Relaxed structures from a DFT study of Al on Si's site at the Si core of the basal 90° Shockley partial in SiC (P63mc)

They can include metastable forms and reference structures, such as a clean host or a free molecule. Learned potentials proposed many of the starting structures, and made any amorphous part.

The defect in the dipole's cell (AlC448Si447, charge -1), relaxed in r2SCAN:
896
Lattice="19.5527 -20.1928 -1.5565 17.7566 20.1928 1.5522 0 0 12.3107" pbc="T T T"
Si 8.974 -2.387 -0.185
C 8.889 -5.505 -0.063
C 17.581 -17.965 -0.014
Si 19.37 -17.342 -0.009
C 19.455 -15.449 -0.01
Si 15.938 -14.796 -0.011
Si 21.243 -14.823 -0.011
C 15.97 -12.905 -0.011
C 21.284 -12.921 -0.013
Si 14.205 -12.276 -0.012
Si 19.512 -12.287 -0.012
Si 24.853 -12.307 -0.02
C 14.204 -10.402 -0.013
C 19.52 -10.397 -0.011
C 24.866 -10.398 -0.014
Si 12.429 -9.791 -0.014
Si 17.743 -9.765 -0.011
Si 23.085 -9.751 -0.012
Si 28.433 -9.759 -0.016
C 12.411 -7.917 -0.019
C 17.719 -7.873 -0.011
C 23.078 -7.843 -0.01
C 28.445 -7.834 -0.008
Si 8.883 -7.354 -0.035
Si 14.171 -7.283 -0.012
Si 19.49 -7.239 -0.01
Si 24.86 -7.181 -0.008
Si 30.235 -7.205 -0.016
C 14.129 -5.406 -0.009
C 19.433 -5.351 -0.008
C 24.834 -5.273 -0.003
C 30.266 -5.29 -0.02
Si 10.644 -4.888 -0.02
Si 5.409 -4.813 -0.021
Si 15.874 -4.748 -0.007
Si 21.204 -4.704 -0.009
Si 32.084 -4.69 -0.011
Si 26.641 -4.611 0.035
C 10.652 -3.057 -0.009
C 5.492 -2.926 -0.019
C 15.771 -2.857 0
C 21.085 -2.811 -0.012
C 32.174 -2.785 -0.016
Si 13.988 -2.254 0.003
Si 3.791 -2.238 0.011
Si 19.272 -2.199 -0.006
Al 24.676 -2.124 0.012
Si 30.382 -2.112 -0.028
C 13.782 -0.366 0.027
C 19.051 -0.312 -0.003
C 36.014 -0.303 -0.006
C 26.677 -2.721 0.102
C 4.056 -0.345 0.071
Si 5.933 0.244 0.122
Si 11.99 0.228 0.07
Si 27.158 0.528 0.376
Si 9.406 0.204 1.201
C 8.072 -3.028 1.362
Si 25.059 0.538 1.392
C 8.967 2.095 1.413
C 20.233 -17.98 1.533
C 22.12 -15.466 1.529
C 16.807 -15.433 1.527
Si 18.584 -14.808 1.527
Si 23.92 -14.849 1.522
C 13.326 -12.883 1.528
C 18.623 -12.913 1.527
C 23.954 -12.939 1.521
Si 16.856 -12.281 1.527
Si 22.179 -12.293 1.525
C 11.549 -10.411 1.526
C 16.86 -10.399 1.527
C 22.191 -10.394 1.527
C 27.54 -10.409 1.523
Si 9.772 -9.809 1.523
Si 15.084 -9.777 1.527
Si 20.408 -9.761 1.528
Si 25.76 -9.75 1.524
C 9.764 -7.943 1.511
C 15.062 -7.894 1.525
C 20.389 -7.864 1.529
C 25.764 -7.831 1.529
Si 11.53 -7.326 1.526
Si 16.824 -7.256 1.528
Si 22.167 -7.222 1.528
Si 27.552 -7.188 1.538
C 6.257 -5.456 1.515
C 11.508 -5.464 1.529
C 16.77 -5.371 1.531
C 22.113 -5.338 1.53
Si 8.03 -4.877 1.457
Si 13.242 -4.787 1.529
Si 18.527 -4.724 1.531
Si 23.886 -4.659 1.542
Si 29.39 -4.657 1.536
C 2.891 -2.871 1.541
C 13.166 -2.896 1.541
C 18.409 -2.832 1.533
C 29.483 -2.762 1.544
Si 6.373 -2.358 1.526
Si 11.396 -2.311 1.525
Si 16.61 -2.217 1.54
Si 21.95 -2.182 1.539
Si 33.122 -2.175 1.528
C 21.684 -0.291 1.53
C 33.364 -0.281 1.501
Si 19.894 0.326 1.54
Si 35.163 0.336 1.524
Si 29.924 0.39 1.524
C 14.38 2.178 1.549
C 19.72 2.222 1.542
Si 5.182 2.798 1.544
Si 10.752 2.758 1.515
Si 16.153 2.821 1.545
Si 21.464 2.87 1.539
Si 31.856 2.892 1.544
C 5.249 4.697 1.535
C 10.687 4.66 1.53
C 16.066 4.713 1.542
C 21.392 4.756 1.546
C 31.921 4.779 1.543
Si 7.056 5.309 1.508
Si 12.469 5.316 1.539
Si 17.838 5.355 1.542
Si 28.425 5.456 1.548
C 7.078 7.23 1.527
C 12.444 7.226 1.54
C 17.797 7.251 1.543
C 23.117 7.285 1.547
C 28.426 7.322 1.542
Si 10.655 7.855 1.537
Si 16.013 7.87 1.543
Si 21.341 7.887 1.544
Si 26.65 7.914 1.548
C 10.659 9.771 1.542
C 16.007 9.765 1.544
C 21.328 9.767 1.542
C 26.644 9.776 1.538
Si 14.23 10.402 1.544
Si 19.558 10.396 1.543
Si 24.867 10.382 1.54
C 14.253 12.308 1.547
C 19.573 12.288 1.544
C 24.866 12.251 1.535
Si 16.041 12.93 1.547
Si 21.348 12.899 1.542
C 16.099 14.824 1.549
C 21.39 14.781 1.543
Si 17.893 15.45 1.549
C 27.567 -5.281 1.554
C 23.732 -2.808 1.604
Si 27.682 -2.112 1.599
C 11.154 -0.421 1.591
C 1.347 -0.317 1.551
C 16.388 -0.331 1.558
Si 3.153 0.303 1.568
Si 14.57 0.284 1.582
C 3.354 2.194 1.551
C 30.084 2.287 1.558
C 24.911 2.398 1.556
Si 26.659 2.989 1.602
C 26.665 4.848 1.573
Si 23.145 5.404 1.55
C 18.009 17.346 1.555
Si 16.259 17.994 1.552
C 28.16 -0.245 1.736
C 6.745 -0.523 1.758
C 8.277 -0.527 2.471
Si 8.808 -2.358 2.905
Si 8.883 -7.341 3.045
C 8.878 -5.48 3.02
Si 10.618 -4.832 3.049
Si 24.665 -2.127 3.039
C 24.403 -0.234 3
C 30.824 -0.25 3.016
Si 22.552 0.358 3.044
Si 7.942 2.72 2.971
C 7.954 4.642 3.026
C 17.576 -17.964 3.066
Si 19.367 -17.341 3.069
C 19.453 -15.448 3.067
Si 15.949 -14.783 3.067
Si 21.241 -14.821 3.066
C 15.977 -12.898 3.067
C 21.282 -12.92 3.064
Si 14.208 -12.278 3.068
Si 19.511 -12.287 3.066
Si 24.855 -12.309 3.058
C 14.206 -10.405 3.066
C 19.52 -10.396 3.067
C 24.867 -10.399 3.064
Si 12.432 -9.796 3.064
Si 17.742 -9.766 3.067
Si 23.085 -9.753 3.066
Si 28.433 -9.76 3.065
C 12.417 -7.927 3.059
C 17.718 -7.875 3.068
C 23.077 -7.846 3.068
C 28.446 -7.836 3.077
Si 14.173 -7.284 3.063
Si 19.489 -7.24 3.068
Si 24.861 -7.195 3.069
Si 30.236 -7.206 3.077
C 14.131 -5.407 3.064
C 19.432 -5.353 3.071
C 24.835 -5.295 3.072
C 30.269 -5.293 3.087
Si 5.41 -4.818 3.065
Si 15.874 -4.746 3.07
Si 21.199 -4.703 3.067
Si 32.091 -4.697 3.076
Si 26.623 -4.621 3.074
C 5.497 -2.94 3.073
C 10.574 -2.937 3.055
C 15.767 -2.853 3.077
C 21.062 -2.813 3.075
C 32.195 -2.803 3.082
C 26.576 -2.692 3.078
Si 3.787 -2.248 3.08
Si 13.979 -2.248 3.085
Si 19.26 -2.2 3.076
Si 30.423 -2.115 3.073
C 13.697 -0.366 3.139
C 3.974 -0.349 3.11
C 19.039 -0.314 3.073
C 36.004 -0.302 3.076
Si 5.766 0.241 3.146
Si 0.505 0.321 3.094
Si 17.245 0.31 3.085
Si 32.564 0.359 3.053
C 6.069 2.131 3.067
C 11.661 2.12 3.086
C 17.067 2.205 3.082
C 22.351 2.251 3.08
C 32.712 2.255 3.077
C 27.527 2.375 3.148
Si 2.488 2.831 3.093
Si 13.453 2.782 3.089
Si 18.824 2.842 3.078
Si 24.069 2.931 3.1
Si 34.485 2.87 3.077
Si 29.275 2.995 3.093
C 13.376 4.681 3.08
C 18.738 4.732 3.081
C 24.027 4.806 3.102
C 29.3 4.85 3.083
Si 9.758 5.28 3.064
Si 15.157 5.335 3.082
Si 20.499 5.375 3.083
Si 25.781 5.443 3.106
Si 31.069 5.434 3.082
C 9.758 7.208 3.075
C 15.122 7.239 3.082
C 20.461 7.265 3.083
C 25.769 7.312 3.091
Si 7.978 7.865 3.069
Si 13.333 7.861 3.081
Si 18.682 7.879 3.082
Si 23.993 7.903 3.085
Si 29.31 7.917 3.082
C 13.333 9.767 3.083
C 18.672 9.766 3.082
C 23.983 9.771 3.08
Si 11.553 10.419 3.081
Si 16.899 10.399 3.082
Si 22.211 10.39 3.081
C 11.571 12.342 3.086
C 16.92 12.298 3.084
C 22.217 12.271 3.08
Si 18.7 12.918 3.084
Si 23.991 12.868 3.073
Si 13.367 12.951 3.085
C 18.756 14.808 3.087
C 13.416 14.851 3.086
Si 20.54 15.428 3.084
Si 15.224 15.467 3.088
C 15.335 17.365 3.089
Si 18.914 17.979 3.095
Si 11.82 0.22 3.186
Si 27.873 0.558 3.439
Si 8.339 0.214 4.293
C 8.058 -3.007 4.496
Si 29.968 0.537 4.472
C 8.795 2.081 4.502
C 20.232 -17.978 4.607
Si 22.038 -17.358 4.61
C 22.119 -15.464 4.603
C 16.805 -15.435 4.606
Si 18.583 -14.809 4.607
Si 23.919 -14.848 4.597
C 13.322 -12.89 4.607
C 18.623 -12.913 4.606
C 23.953 -12.938 4.597
Si 16.857 -12.281 4.607
Si 22.178 -12.293 4.602
C 11.549 -10.411 4.603
C 16.859 -10.398 4.607
C 22.191 -10.394 4.604
C 27.539 -10.412 4.6
Si 9.773 -9.809 4.598
Si 15.084 -9.775 4.605
Si 20.41 -9.759 4.605
Si 25.761 -9.752 4.603
C 9.765 -7.945 4.584
C 15.061 -7.891 4.604
C 20.393 -7.859 4.607
C 25.763 -7.832 4.609
Si 11.528 -7.324 4.589
Si 16.824 -7.255 4.606
Si 22.172 -7.218 4.606
Si 27.546 -7.178 4.614
C 6.258 -5.462 4.597
C 11.506 -5.459 4.582
C 16.769 -5.371 4.609
C 22.125 -5.323 4.607
C 27.538 -5.246 4.627
Si 8.021 -4.869 4.556
Si 13.248 -4.798 4.603
Si 18.525 -4.725 4.609
Si 23.907 -4.663 4.606
Si 29.341 -4.605 4.61
C 2.894 -2.865 4.621
C 13.179 -2.918 4.612
C 18.402 -2.833 4.614
C 23.81 -2.763 4.611
C 29.344 -2.633 4.606
Si 11.414 -2.365 4.625
Si 6.377 -2.299 4.608
Si 16.608 -2.218 4.617
Si 21.948 -2.174 4.601
Si 33.133 -2.175 4.611
C 1.362 -0.317 4.641
C 16.401 -0.331 4.623
C 21.689 -0.291 4.579
C 33.365 -0.282 4.608
Si 14.594 0.286 4.64
Si 19.891 0.326 4.601
Si 35.16 0.337 4.618
Si 25.113 0.385 4.595
C 3.368 2.189 4.634
C 14.395 2.18 4.623
C 19.717 2.221 4.616
C 24.956 2.288 4.632
C 30.141 2.389 4.622
Si 10.683 2.685 4.598
Si 5.202 2.783 4.628
Si 16.16 2.824 4.62
Si 21.462 2.865 4.615
Si 31.89 2.934 4.618
C 10.654 4.619 4.61
C 5.256 4.687 4.615
C 16.07 4.714 4.619
C 21.39 4.753 4.621
C 26.662 4.833 4.649
C 31.941 4.808 4.619
Si 7.064 5.296 4.588
Si 12.452 5.296 4.616
Si 17.839 5.356 4.62
Si 23.139 5.417 4.627
Si 28.424 5.445 4.631
C 7.08 7.222 4.604
C 12.436 7.215 4.618
C 17.798 7.252 4.62
C 23.113 7.293 4.624
C 28.426 7.315 4.623
Si 10.653 7.855 4.614
Si 16.014 7.87 4.62
Si 21.338 7.891 4.622
Si 26.651 7.913 4.626
C 10.659 9.771 4.619
C 16.007 9.765 4.621
C 21.327 9.769 4.62
C 26.643 9.774 4.616
Si 14.23 10.405 4.621
Si 19.557 10.397 4.621
Si 24.869 10.384 4.617
C 14.253 12.311 4.623
C 19.572 12.287 4.622
C 24.867 12.255 4.612
Si 16.041 12.931 4.623
Si 21.347 12.898 4.62
C 16.099 14.825 4.626
C 21.39 14.779 4.621
Si 17.893 15.451 4.626
C 18.008 17.349 4.633
Si 16.256 17.995 4.63
Si 27.375 -2.067 4.67
C 6.594 -0.403 4.688
Si 3.181 0.298 4.667
Si 26.667 2.969 4.675
C 11.023 -0.535 4.836
C 26.892 -0.232 4.798
C 9.481 -0.555 5.513
Si 8.974 -2.387 5.97
C 17.58 -17.965 6.142
Si 19.37 -17.342 6.146
C 19.456 -15.449 6.145
Si 15.938 -14.796 6.144
Si 21.243 -14.823 6.144
C 15.97 -12.905 6.144
C 21.284 -12.921 6.142
Si 14.205 -12.276 6.144
Si 19.512 -12.287 6.144
Si 24.853 -12.308 6.136
C 14.204 -10.402 6.143
C 19.521 -10.396 6.144
C 24.866 -10.399 6.141
Si 12.429 -9.791 6.141
Si 17.743 -9.764 6.144
Si 23.084 -9.752 6.143
Si 28.433 -9.76 6.14
C 12.411 -7.917 6.136
C 17.72 -7.873 6.145
C 23.076 -7.844 6.146
C 28.445 -7.833 6.147
Si 8.883 -7.354 6.12
Si 14.171 -7.283 6.143
Si 19.491 -7.238 6.146
Si 24.86 -7.195 6.147
Si 30.236 -7.206 6.139
C 8.889 -5.504 6.092
C 14.128 -5.406 6.146
C 19.435 -5.35 6.147
C 30.265 -5.29 6.136
Si 10.644 -4.888 6.136
Si 5.41 -4.812 6.134
Si 15.873 -4.748 6.148
Si 21.202 -4.703 6.146
Si 32.083 -4.69 6.145
C 10.652 -3.056 6.146
C 5.492 -2.926 6.136
C 21.08 -2.809 6.143
C 32.169 -2.784 6.14
Si 19.263 -2.198 6.149
Si 30.376 -2.11 6.128
C 24.233 -0.256 6.103
C 36.015 -0.303 6.15
C 30.644 -0.217 6.081
Si 22.488 0.35 6.128
Si 32.496 0.369 6.125
C 11.687 2.121 6.141
Si 7.953 2.723 6.09
C 7.958 4.645 6.125
Si 9.759 5.283 6.144
Si 7.978 7.864 6.147
C 24.831 -5.287 6.152
Si 26.62 -4.617 6.187
C 15.768 -2.857 6.155
C 26.566 -2.684 6.249
Si 13.986 -2.254 6.158
Si 3.792 -2.238 6.166
Si 24.638 -2.114 6.167
C 13.781 -0.366 6.182
C 4.056 -0.345 6.226
C 19.051 -0.312 6.152
Si 11.99 0.228 6.226
Si 0.501 0.323 6.168
Si 17.24 0.31 6.165
C 6.099 2.14 6.183
C 17.065 2.204 6.162
C 22.343 2.248 6.151
C 32.699 2.256 6.156
C 27.513 2.353 6.227
Si 13.464 2.794 6.153
Si 18.824 2.84 6.158
Si 24.064 2.933 6.153
Si 29.266 2.944 6.176
Si 34.481 2.867 6.158
C 13.381 4.688 6.155
C 18.738 4.73 6.159
C 24.025 4.805 6.158
C 29.293 4.819 6.169
Si 15.159 5.338 6.156
Si 20.499 5.373 6.16
Si 25.781 5.44 6.181
Si 31.062 5.423 6.16
C 9.759 7.21 6.152
C 15.123 7.24 6.158
C 20.462 7.263 6.16
C 25.768 7.31 6.167
Si 13.334 7.859 6.156
Si 18.682 7.878 6.16
Si 23.993 7.903 6.163
Si 29.31 7.918 6.16
C 13.335 9.764 6.158
C 18.672 9.766 6.16
C 23.984 9.771 6.157
Si 11.556 10.414 6.159
Si 16.899 10.399 6.16
Si 22.211 10.39 6.158
C 11.578 12.33 6.164
C 16.92 12.298 6.162
C 22.217 12.27 6.158
Si 13.37 12.948 6.165
Si 18.7 12.919 6.162
Si 23.992 12.865 6.153
C 13.422 14.847 6.169
C 18.756 14.809 6.164
Si 20.541 15.43 6.163
Si 15.228 15.466 6.167
C 15.341 17.364 6.171
Si 18.916 17.98 6.175
Si 5.933 0.244 6.277
Si 27.165 0.534 6.528
Si 9.405 0.204 7.357
C 8.072 -3.028 7.518
Si 8.03 -4.877 7.612
Si 25.073 0.534 7.563
C 8.967 2.095 7.568
C 20.233 -17.98 7.688
C 22.12 -15.466 7.684
C 16.807 -15.433 7.682
Si 18.584 -14.808 7.682
Si 23.92 -14.849 7.677
C 13.326 -12.883 7.683
C 18.623 -12.912 7.682
C 23.954 -12.939 7.677
Si 16.856 -12.281 7.682
Si 22.179 -12.293 7.681
C 11.549 -10.411 7.681
C 16.86 -10.398 7.682
C 22.191 -10.394 7.682
C 27.54 -10.41 7.678
Si 9.772 -9.809 7.679
Si 15.084 -9.777 7.682
Si 20.409 -9.76 7.683
Si 25.761 -9.752 7.68
C 9.764 -7.943 7.666
C 15.062 -7.894 7.681
C 20.391 -7.861 7.685
C 25.764 -7.834 7.685
Si 11.529 -7.326 7.681
Si 16.824 -7.256 7.684
Si 22.169 -7.221 7.686
Si 27.55 -7.186 7.69
C 6.257 -5.456 7.671
C 11.508 -5.464 7.684
C 16.77 -5.371 7.686
C 22.118 -5.329 7.687
C 27.56 -5.269 7.702
Si 13.241 -4.787 7.684
Si 18.526 -4.725 7.687
Si 23.895 -4.67 7.689
Si 29.386 -4.656 7.689
C 2.891 -2.871 7.697
C 13.165 -2.896 7.697
C 18.404 -2.832 7.687
C 23.774 -2.778 7.676
C 29.46 -2.76 7.689
Si 6.373 -2.358 7.681
Si 11.395 -2.311 7.681
Si 16.607 -2.217 7.695
Si 21.936 -2.176 7.688
Si 33.122 -2.174 7.682
C 11.154 -0.421 7.747
C 1.347 -0.317 7.706
C 16.387 -0.331 7.712
C 21.689 -0.29 7.684
C 33.364 -0.281 7.656
Si 3.153 0.303 7.723
Si 14.569 0.284 7.737
Si 19.892 0.327 7.695
Si 35.163 0.336 7.68
Si 29.923 0.391 7.681
C 3.354 2.194 7.706
C 14.38 2.178 7.704
C 19.722 2.222 7.696
C 30.083 2.287 7.714
C 24.908 2.39 7.705
Si 5.182 2.797 7.699
Si 10.752 2.757 7.67
Si 16.153 2.821 7.7
Si 21.468 2.865 7.695
Si 31.856 2.892 7.699
C 5.249 4.697 7.691
C 10.687 4.66 7.686
C 16.066 4.713 7.697
C 21.393 4.752 7.699
C 26.664 4.847 7.729
C 31.921 4.779 7.698
Si 7.056 5.309 7.664
Si 12.469 5.316 7.694
Si 17.837 5.355 7.697
Si 23.145 5.405 7.705
Si 28.424 5.455 7.704
C 7.077 7.229 7.682
C 12.444 7.226 7.696
C 17.797 7.251 7.698
C 23.117 7.286 7.701
C 28.426 7.322 7.698
Si 10.655 7.855 7.693
Si 16.013 7.87 7.698
Si 21.341 7.888 7.699
Si 26.65 7.914 7.703
C 10.659 9.771 7.697
C 16.007 9.765 7.699
C 21.329 9.767 7.697
C 26.644 9.776 7.693
Si 14.23 10.402 7.699
Si 19.558 10.396 7.698
Si 24.867 10.383 7.695
C 14.254 12.308 7.702
C 19.573 12.288 7.7
C 24.866 12.251 7.69
Si 16.041 12.929 7.702
Si 21.348 12.899 7.697
C 16.1 14.823 7.705
C 21.391 14.781 7.698
Si 17.894 15.45 7.705
C 18.01 17.346 7.711
Si 16.261 17.994 7.708
Si 27.659 -2.097 7.769
Si 26.66 2.988 7.758
C 6.745 -0.523 7.913
C 28.155 -0.24 7.895
C 8.277 -0.527 8.627
Si 8.808 -2.358 9.061
Si 7.942 2.72 9.127
C 17.576 -17.964 9.221
Si 19.367 -17.341 9.225
C 19.453 -15.448 9.222
Si 15.949 -14.783 9.222
Si 21.241 -14.821 9.221
C 15.977 -12.898 9.222
C 21.282 -12.92 9.22
Si 14.208 -12.278 9.223
Si 19.511 -12.287 9.221
Si 24.855 -12.309 9.214
C 14.206 -10.405 9.222
C 19.52 -10.396 9.222
C 24.867 -10.399 9.219
Si 12.432 -9.796 9.219
Si 17.742 -9.766 9.222
Si 23.085 -9.753 9.221
Si 28.433 -9.759 9.219
C 12.417 -7.927 9.214
C 17.718 -7.875 9.223
C 23.077 -7.845 9.223
C 28.445 -7.835 9.228
Si 8.883 -7.341 9.2
Si 14.173 -7.284 9.218
Si 19.489 -7.24 9.224
Si 24.86 -7.195 9.224
Si 30.236 -7.206 9.231
C 8.878 -5.48 9.175
C 14.131 -5.407 9.219
C 19.431 -5.353 9.225
C 24.834 -5.294 9.222
C 30.269 -5.291 9.238
Si 5.41 -4.818 9.22
Si 10.618 -4.832 9.204
Si 15.874 -4.746 9.226
Si 21.199 -4.703 9.228
Si 32.091 -4.697 9.229
Si 26.622 -4.621 9.235
C 5.497 -2.94 9.228
C 10.574 -2.937 9.211
C 15.767 -2.853 9.233
C 21.062 -2.813 9.22
C 32.194 -2.803 9.231
C 26.573 -2.691 9.239
Si 3.787 -2.248 9.236
Si 13.979 -2.248 9.24
Si 19.259 -2.2 9.226
Si 24.662 -2.127 9.203
Si 30.421 -2.115 9.225
C 19.038 -0.314 9.225
C 36.004 -0.302 9.231
C 24.404 -0.234 9.156
C 30.823 -0.25 9.17
Si 0.505 0.321 9.249
Si 17.245 0.31 9.24
Si 22.551 0.359 9.208
Si 32.564 0.36 9.208
C 6.069 2.131 9.222
C 11.661 2.12 9.241
C 17.067 2.205 9.236
C 22.351 2.251 9.236
C 32.711 2.255 9.232
Si 2.488 2.831 9.248
Si 13.453 2.782 9.244
Si 18.823 2.843 9.233
Si 34.485 2.87 9.232
Si 29.274 2.995 9.249
C 7.954 4.642 9.181
C 13.376 4.681 9.235
C 18.738 4.732 9.235
C 29.3 4.85 9.238
Si 9.759 5.28 9.22
Si 15.157 5.335 9.237
Si 20.499 5.376 9.236
Si 31.069 5.434 9.237
C 9.758 7.208 9.23
C 15.122 7.239 9.237
C 20.461 7.265 9.237
C 25.769 7.312 9.246
Si 7.978 7.864 9.225
Si 13.333 7.86 9.237
Si 18.682 7.879 9.236
Si 23.993 7.903 9.241
Si 29.31 7.917 9.237
C 13.333 9.766 9.238
C 18.672 9.766 9.237
C 23.983 9.771 9.235
Si 11.554 10.419 9.237
Si 16.899 10.399 9.238
Si 22.211 10.39 9.236
C 11.572 12.342 9.24
C 16.92 12.297 9.24
C 22.217 12.271 9.235
Si 18.7 12.918 9.239
Si 23.991 12.868 9.229
Si 13.368 12.951 9.239
C 18.756 14.808 9.242
C 13.417 14.85 9.24
Si 20.54 15.427 9.24
Si 15.225 15.467 9.242
C 15.335 17.365 9.243
C 13.697 -0.366 9.295
C 3.974 -0.349 9.265
Si 5.766 0.241 9.301
Si 11.82 0.219 9.342
C 27.526 2.375 9.304
Si 24.069 2.933 9.255
C 24.027 4.807 9.253
Si 25.781 5.444 9.263
Si 18.914 17.979 9.25
Si 27.867 0.558 9.605
Si 8.339 0.214 10.448
Si 29.967 0.535 10.629
C 9.765 -7.945 10.739
Si 11.528 -7.324 10.744
C 11.507 -5.459 10.737
Si 8.021 -4.869 10.711
C 8.058 -3.007 10.651
C 23.763 -2.788 10.683
Si 21.961 -2.18 10.749
C 21.682 -0.292 10.732
C 8.795 2.081 10.658
Si 7.063 5.296 10.743
C 20.232 -17.978 10.762
Si 22.037 -17.358 10.766
C 22.119 -15.464 10.759
C 16.805 -15.435 10.761
Si 18.583 -14.809 10.762
Si 23.919 -14.848 10.752
C 13.323 -12.89 10.762
C 18.623 -12.914 10.761
C 23.954 -12.938 10.752
Si 16.857 -12.281 10.762
Si 22.179 -12.293 10.758
C 11.55 -10.411 10.758
C 16.859 -10.398 10.762
C 22.191 -10.394 10.76
C 27.539 -10.41 10.755
Si 9.773 -9.809 10.754
Si 15.084 -9.775 10.76
Si 20.409 -9.76 10.761
Si 25.76 -9.749 10.759
C 15.061 -7.891 10.759
C 20.391 -7.862 10.762
C 25.762 -7.829 10.764
Si 16.824 -7.255 10.761
Si 22.17 -7.219 10.763
Si 27.547 -7.177 10.767
C 6.258 -5.462 10.752
C 16.769 -5.371 10.764
C 22.12 -5.331 10.764
C 27.543 -5.254 10.777
Si 13.248 -4.798 10.758
Si 18.526 -4.725 10.765
Si 23.897 -4.649 10.754
Si 29.343 -4.604 10.763
C 2.893 -2.865 10.776
C 13.18 -2.918 10.768
C 18.407 -2.833 10.768
C 29.362 -2.632 10.751
Si 11.415 -2.365 10.781
Si 6.377 -2.299 10.764
Si 16.612 -2.217 10.772
Si 33.133 -2.176 10.764
Si 27.391 -2.074 10.841
C 6.594 -0.403 10.843
C 1.362 -0.317 10.796
C 16.402 -0.331 10.778
C 33.364 -0.283 10.762
Si 3.18 0.298 10.822
Si 14.595 0.286 10.795
Si 19.891 0.325 10.755
Si 35.16 0.337 10.773
Si 25.099 0.392 10.766
C 3.368 2.189 10.79
C 14.396 2.18 10.778
C 19.715 2.222 10.77
C 24.958 2.302 10.778
C 30.141 2.388 10.777
Si 10.683 2.685 10.754
Si 5.202 2.783 10.783
Si 16.161 2.824 10.776
Si 21.457 2.87 10.772
Si 31.89 2.934 10.773
Si 26.665 2.973 10.83
C 10.654 4.619 10.765
C 5.256 4.687 10.771
C 16.07 4.714 10.774
C 21.389 4.758 10.773
C 26.663 4.837 10.804
C 31.941 4.808 10.774
Si 12.452 5.296 10.771
Si 17.84 5.356 10.775
Si 23.139 5.417 10.782
Si 28.425 5.446 10.787
C 7.08 7.222 10.76
C 12.436 7.215 10.773
C 17.799 7.252 10.775
C 23.113 7.293 10.779
C 28.426 7.316 10.779
Si 10.653 7.855 10.77
Si 16.014 7.87 10.775
Si 21.339 7.891 10.776
Si 26.651 7.913 10.782
C 10.659 9.771 10.774
C 16.007 9.765 10.776
C 21.327 9.769 10.775
C 26.643 9.774 10.771
Si 14.23 10.405 10.776
Si 19.557 10.397 10.776
Si 24.868 10.384 10.772
C 14.253 12.311 10.778
C 19.572 12.287 10.778
C 24.867 12.255 10.767
Si 16.041 12.931 10.779
Si 21.347 12.898 10.775
C 16.099 14.825 10.781
C 21.39 14.779 10.777
Si 17.893 15.451 10.782
C 18.008 17.349 10.788
Si 16.256 17.994 10.785
C 11.024 -0.535 10.991
C 26.885 -0.237 10.958
C 9.482 -0.555 11.668
C 30.647 -0.218 12.235
Si 7.953 2.724 12.246
C 24.203 -0.178 12.254
Si 0.5 0.323 12.323
Si 17.242 0.31 12.321
Si 22.48 0.366 12.282
Si 32.496 0.369 12.28
C 6.099 2.14 12.339
C 11.687 2.121 12.297
C 17.065 2.204 12.317
C 22.329 2.265 12.306
C 32.7 2.256 12.311
Si 13.465 2.794 12.308
Si 18.824 2.839 12.313
Si 24.061 2.93 12.308
Si 29.263 2.942 12.331
Si 34.481 2.867 12.314
C 7.958 4.645 12.281
C 13.381 4.688 12.311
C 18.739 4.73 12.314
C 24.025 4.806 12.314
C 29.293 4.819 12.324
Si 9.759 5.284 12.299
Si 15.16 5.338 12.311
Si 20.499 5.374 12.315
Si 25.78 5.441 12.336
Si 31.062 5.423 12.315
C 9.759 7.21 12.307
C 15.123 7.24 12.313
C 20.462 7.264 12.316
C 25.769 7.311 12.322
Si 7.978 7.865 12.302
Si 13.334 7.86 12.311
Si 18.683 7.878 12.315
Si 23.993 7.902 12.318
Si 29.31 7.919 12.315
C 13.334 9.764 12.313
C 18.672 9.766 12.315
C 23.983 9.771 12.312
Si 11.556 10.415 12.314
Si 16.898 10.399 12.316
Si 22.211 10.39 12.314
C 11.577 12.331 12.318
C 16.92 12.298 12.317
C 22.217 12.27 12.313
Si 13.37 12.948 12.319
Si 18.7 12.919 12.317
Si 23.991 12.865 12.308
C 13.422 14.847 12.323
C 18.755 14.809 12.319
Si 20.54 15.43 12.318
Si 15.227 15.466 12.321
C 15.341 17.364 12.324
Si 18.915 17.98 12.33
C 27.511 2.352 12.383
